Relaxed surfaces of MgCa2Te3 (C2/m)

Miller indices refer to the conventional cell with roughly a = 7.6 Å, b = 13.2 Å, c = 7.6 Å, beta = 109.4°. A slab's termination, or an adsorbate's site, needn't be the most stable one. Unless it was free, the lattice is the bulk crystal's, which may come from another functional.

A (10-1) slab (16 Ca, 8 Mg and 24 Te atoms), relaxed in r2SCAN+rVV10:
48
Lattice="8.7862 0 0 0 13.1713 0 0 0 24.514" pbc="T T F"
Te 6.646 4.305 7.427
Te 6.646 8.867 7.427
Te 2.034 0 7.452
Te 6.753 0 7.486
Te 2.143 4.301 7.599
Ca 4.393 6.586 7.642
Te 2.143 8.871 7.599
Ca 4.394 2.129 7.716
Ca 0.003 6.586 7.655
Ca 4.394 11.043 7.716
Mg 8.783 2.173 7.886
Mg 8.783 10.998 7.886
Ca 2.198 0 10.635
Ca 6.587 0 10.646
Mg 2.212 4.381 10.568
Ca 6.589 4.437 10.609
Ca 6.589 8.734 10.609
Mg 2.212 8.791 10.568
Te 0.049 2.266 10.725
Te 0.134 6.586 10.734
Te 4.263 6.586 10.703
Te 0.049 10.905 10.725
Te 4.345 2.263 10.826
Te 4.345 10.909 10.826
Te 2.237 4.323 13.688
Te 2.237 8.848 13.688
Te 2.319 0 13.811
Te 6.448 0 13.78
Te 6.533 4.319 13.789
Te 6.533 8.852 13.789
Ca 8.779 2.149 13.905
Mg 4.37 2.205 13.946
Ca 4.384 6.586 13.879
Ca 8.781 6.586 13.868
Mg 4.37 10.966 13.946
Ca 8.779 11.023 13.905
Mg 6.585 4.412 16.628
Mg 6.585 8.759 16.628
Ca 2.188 4.457 16.798
Ca 2.188 8.714 16.798
Ca 2.189 0 16.872
Ca 6.579 0 16.859
Te 4.439 2.285 16.915
Te 4.439 10.886 16.915
Te 8.615 6.586 17.028
Te 8.722 2.281 17.087
Te 4.548 6.586 17.062
Te 8.722 10.89 17.087

A (131) slab (16 Ca, 8 Mg and 24 Te atoms), relaxed in r2SCAN+rVV10:
48
Lattice="9.8226 0 0 -3.9387 11.7886 0 0 0 24.5219" pbc="T T F"
Te 2.458 7.266 7.428
Te 4.284 1.543 7.462
Te 0.621 3.37 7.465
Te 4.505 11.345 7.454
Te 6.272 5.357 7.591
Te -1.495 9.44 7.581
Ca 7.358 2.456 7.723
Ca -0.535 6.368 7.654
Ca 5.391 8.354 7.666
Ca 1.493 10.339 7.704
Mg 1.495 0.527 7.891
Mg 3.399 4.391 7.877
Mg -1.478 9.321 10.545
Ca 4.423 1.47 10.636
Ca 0.517 3.447 10.62
Mg 6.404 5.404 10.574
Ca 2.449 7.372 10.61
Ca 4.373 11.287 10.642
Te 1.483 0.401 10.73
Te 3.518 4.459 10.725
Te -0.606 6.438 10.716
Te 5.511 8.296 10.739
Te 7.353 2.546 10.829
Te 1.373 10.276 10.815
Te 6.382 5.317 13.693
Te -1.399 9.376 13.707
Te 4.519 1.425 13.806
Te 0.395 3.404 13.796
Te 2.43 7.463 13.792
Te 4.286 11.356 13.783
Ca 1.464 0.491 13.912
Mg 7.332 2.46 13.948
Ca 3.397 4.417 13.901
Ca -0.51 6.393 13.886
Ca 5.424 8.365 13.879
Mg 1.452 10.331 13.977
Mg 0.514 3.473 16.645
Mg 2.418 7.336 16.631
Ca 6.378 5.407 16.799
Ca -1.518 9.313 16.818
Ca 4.448 1.495 16.868
Te 7.464 2.506 16.93
Te 1.47 10.212 16.941
Ca 4.406 11.298 16.856
Te 1.455 0.598 17.094
Te 3.292 4.493 17.056
Te -0.37 6.321 17.06
Te 5.292 8.307 17.068
